Relaxed structures from a DFT study of atomic Cl adsorbed on Rh(111) precovered with 6.0 N per nm²

They can include metastable forms and reference structures, such as a clean host or a free molecule. Learned potentials proposed many of the starting structures, and made any amorphous part.

A slab (ClN6Rh64), relaxed in rev-vdW-DF2 with the first 32 atoms held:
71
Lattice="10.7803 0 0 -5.3901 9.336 0 0 0 22.5" pbc="T T F"
Rh 0 1.556 6
Rh 2.695 1.556 6
Rh 5.39 1.556 6
Rh 8.085 1.556 6
Rh -1.347 3.89 6
Rh 1.347 3.89 6
Rh 4.043 3.89 6
Rh 6.738 3.89 6
Rh -2.695 6.224 6
Rh 0 6.224 6
Rh 2.695 6.224 6
Rh 5.39 6.224 6
Rh -4.043 8.558 6
Rh -1.348 8.558 6
Rh 1.348 8.558 6
Rh 4.043 8.558 6
Rh 1.347 0.778 8.2
Rh 4.043 0.778 8.2
Rh 6.738 0.778 8.2
Rh 9.433 0.778 8.2
Rh 0 3.112 8.2
Rh 2.695 3.112 8.2
Rh 5.39 3.112 8.2
Rh 8.085 3.112 8.2
Rh -1.347 5.446 8.2
Rh 1.347 5.446 8.2
Rh 4.043 5.446 8.2
Rh 6.738 5.446 8.2
Rh -2.695 7.78 8.2
Rh 0 7.78 8.2
Rh 2.695 7.78 8.2
Rh 5.39 7.78 8.2
Rh 8.084 0 10.328
Rh 4.03 2.33 10.332
Rh 0 4.681 10.326
Rh 4.058 6.996 10.349
Rh 5.392 0.005 10.367
Rh -1.336 2.33 10.368
Rh 1.345 2.337 10.374
Rh 6.737 2.353 10.398
Rh -2.677 4.678 10.363
Rh 2.696 4.667 10.364
Rh 5.395 4.664 10.379
Rh -4.041 7.004 10.368
Rh -1.362 6.992 10.359
Rh 1.354 7.007 10.413
Rh -2.697 9.332 10.374
Rh 5.373 9.326 10.358
Rh 0.025 1.528 12.632
Rh 5.402 1.571 12.601
Rh 8.09 1.628 12.608
Rh -1.336 3.837 12.602
Rh 1.376 3.911 12.595
Rh 4.046 3.895 12.589
Rh 6.803 3.899 12.56
Rh 2.704 6.182 12.607
Rh 5.411 6.223 12.634
Rh -4.063 8.601 12.63
Rh -1.311 8.601 12.591
Rh 1.32 8.607 12.601
Rh 0.023 6.233 12.714
Rh -2.706 6.264 12.678
Rh 4.007 8.554 12.695
Rh 2.683 1.549 12.824
N 7.975 0.113 13.708
N 4.147 2.41 13.733
N 0.021 4.531 13.712
N 4.006 6.913 13.725
N -1.365 7.149 13.725
N 1.253 0.723 13.833
Cl 6.813 5.162 14.571

A slab (ClN6Rh64), relaxed in rev-vdW-DF2 with the first 32 atoms held:
71
Lattice="10.7803 0 0 -5.3901 9.336 0 0 0 22.5" pbc="T T F"
Rh 0 1.556 6
Rh 2.695 1.556 6
Rh 5.39 1.556 6
Rh 8.085 1.556 6
Rh -1.347 3.89 6
Rh 1.347 3.89 6
Rh 4.043 3.89 6
Rh 6.738 3.89 6
Rh -2.695 6.224 6
Rh 0 6.224 6
Rh 2.695 6.224 6
Rh 5.39 6.224 6
Rh -4.043 8.558 6
Rh -1.348 8.558 6
Rh 1.348 8.558 6
Rh 4.043 8.558 6
Rh 1.347 0.778 8.2
Rh 4.043 0.778 8.2
Rh 6.738 0.778 8.2
Rh 9.433 0.778 8.2
Rh 0 3.112 8.2
Rh 2.695 3.112 8.2
Rh 5.39 3.112 8.2
Rh 8.085 3.112 8.2
Rh -1.347 5.446 8.2
Rh 1.347 5.446 8.2
Rh 4.043 5.446 8.2
Rh 6.738 5.446 8.2
Rh -2.695 7.78 8.2
Rh 0 7.78 8.2
Rh 2.695 7.78 8.2
Rh 5.39 7.78 8.2
Rh -0.01 4.668 10.33
Rh -4.036 7.03 10.341
Rh 4.057 7.003 10.345
Rh 0.005 9.332 10.345
Rh 0.006 -0.001 10.356
Rh 2.712 0.004 10.392
Rh -1.331 2.329 10.398
Rh 1.346 2.35 10.366
Rh 4.026 2.322 10.364
Rh 6.722 2.317 10.36
Rh -2.695 4.67 10.374
Rh 2.692 4.667 10.366
Rh 5.404 4.66 10.362
Rh -1.34 6.999 10.362
Rh 1.357 6.992 10.382
Rh 2.69 9.332 10.356
Rh -0.002 1.502 12.537
Rh 8.1 1.604 12.634
Rh 1.364 3.93 12.585
Rh 6.763 3.862 12.626
Rh 4.054 3.996 12.589
Rh -0.02 6.222 12.598
Rh 5.403 6.178 12.589
Rh -2.675 6.256 12.595
Rh -1.319 8.521 12.595
Rh 4.011 8.61 12.62
Rh 5.371 1.544 12.703
Rh 2.655 1.614 12.655
Rh 2.759 6.245 12.656
Rh -4.049 8.558 12.658
Rh -1.359 3.882 12.816
Rh 1.397 8.531 12.763
N 3.999 2.499 13.685
N 0.104 4.733 13.731
N 6.742 6.914 13.688
N 7.992 3.067 13.832
N 2.837 7.742 13.817
N -0.066 9.248 13.759
Cl 1.108 0.877 14.552

A slab (ClN6Rh64), relaxed in rev-vdW-DF2 with the first 32 atoms held:
71
Lattice="10.7803 0 0 -5.3901 9.336 0 0 0 22.5" pbc="T T F"
Rh 0 1.556 6
Rh 2.695 1.556 6
Rh 5.39 1.556 6
Rh 8.085 1.556 6
Rh -1.347 3.89 6
Rh 1.347 3.89 6
Rh 4.043 3.89 6
Rh 6.738 3.89 6
Rh -2.695 6.224 6
Rh 0 6.224 6
Rh 2.695 6.224 6
Rh 5.39 6.224 6
Rh -4.043 8.558 6
Rh -1.348 8.558 6
Rh 1.348 8.558 6
Rh 4.043 8.558 6
Rh 1.347 0.778 8.2
Rh 4.043 0.778 8.2
Rh 6.738 0.778 8.2
Rh 9.433 0.778 8.2
Rh 0 3.112 8.2
Rh 2.695 3.112 8.2
Rh 5.39 3.112 8.2
Rh 8.085 3.112 8.2
Rh -1.347 5.446 8.2
Rh 1.347 5.446 8.2
Rh 4.043 5.446 8.2
Rh 6.738 5.446 8.2
Rh -2.695 7.78 8.2
Rh 0 7.78 8.2
Rh 2.695 7.78 8.2
Rh 5.39 7.78 8.2
Rh 8.082 0.013 10.34
Rh -0.009 4.66 10.33
Rh -1.34 6.988 10.345
Rh 4.046 7.009 10.348
Rh -0.005 0.011 10.367
Rh 2.705 0.005 10.376
Rh 5.394 0.01 10.364
Rh 1.338 2.34 10.363
Rh 4.038 2.344 10.352
Rh 6.735 2.331 10.367
Rh 9.427 2.336 10.392
Rh -2.688 4.66 10.353
Rh 2.695 4.654 10.362
Rh 5.393 4.657 10.361
Rh 1.377 6.985 10.398
Rh 6.732 6.999 10.381
Rh 2.73 6.216 12.534
Rh 0.048 1.499 12.615
Rh 5.383 1.507 12.584
Rh 1.361 3.908 12.573
Rh 4.085 3.891 12.623
Rh 6.806 3.947 12.611
Rh 0.022 6.25 12.6
Rh 5.386 6.225 12.551
Rh -2.737 6.279 12.612
Rh 1.286 8.529 12.607
Rh 4.058 8.525 12.578
Rh -1.317 8.511 12.663
Rh 2.679 1.571 12.793
Rh 8.083 1.562 12.778
Rh -1.331 3.884 12.767
Rh -4.027 8.562 12.774
N 4.166 2.341 13.724
N 0.135 4.743 13.707
N 2.689 9.194 13.677
N 8.01 3.17 13.829
N -2.569 7.694 13.826
N 1.26 0.849 13.872
Cl 4.047 5.764 14.505

A slab (ClN6Rh64), relaxed in rev-vdW-DF2 with the first 32 atoms held:
71
Lattice="10.7803 0 0 -5.3901 9.336 0 0 0 22.5" pbc="T T F"
Rh 0 1.556 6
Rh 2.695 1.556 6
Rh 5.39 1.556 6
Rh 8.085 1.556 6
Rh -1.347 3.89 6
Rh 1.347 3.89 6
Rh 4.043 3.89 6
Rh 6.738 3.89 6
Rh -2.695 6.224 6
Rh 0 6.224 6
Rh 2.695 6.224 6
Rh 5.39 6.224 6
Rh -4.043 8.558 6
Rh -1.348 8.558 6
Rh 1.348 8.558 6
Rh 4.043 8.558 6
Rh 1.347 0.778 8.2
Rh 4.043 0.778 8.2
Rh 6.738 0.778 8.2
Rh 9.433 0.778 8.2
Rh 0 3.112 8.2
Rh 2.695 3.112 8.2
Rh 5.39 3.112 8.2
Rh 8.085 3.112 8.2
Rh -1.347 5.446 8.2
Rh 1.347 5.446 8.2
Rh 4.043 5.446 8.2
Rh 6.738 5.446 8.2
Rh -2.695 7.78 8.2
Rh 0 7.78 8.2
Rh 2.695 7.78 8.2
Rh 5.39 7.78 8.2
Rh 5.385 0.016 10.324
Rh -1.341 2.328 10.333
Rh 4.034 2.332 10.348
Rh -0.001 4.655 10.343
Rh 4.047 6.993 10.348
Rh 2.707 0.01 10.366
Rh 8.086 0.007 10.365
Rh 1.346 2.324 10.386
Rh 6.724 2.349 10.433
Rh 2.691 4.664 10.367
Rh 5.388 4.672 10.358
Rh 8.082 4.668 10.35
Rh -4.045 7.009 10.361
Rh -1.352 7.007 10.381
Rh 1.344 7.012 10.378
Rh -5.388 9.331 10.367
Rh 6.737 3.934 12.544
Rh 8.078 1.551 12.608
Rh -1.369 3.925 12.571
Rh 4.068 3.944 12.574
Rh 1.342 3.97 12.624
Rh -2.667 6.258 12.576
Rh 5.41 6.263 12.623
Rh -1.329 8.49 12.606
Rh -3.981 8.588 12.62
Rh 1.367 8.598 12.585
Rh 4.018 8.579 12.587
Rh 5.384 1.57 12.723
Rh -0.02 6.193 12.65
Rh 0.004 1.562 12.772
Rh 2.659 1.611 12.805
Rh 2.668 6.235 12.795
N 9.321 2.44 13.704
N 4.096 7.112 13.728
N 0.007 9.205 13.711
N 1.335 0.67 13.842
N 4.05 2.531 13.758
N 1.241 5.419 13.832
Cl 7.039 5.295 14.515
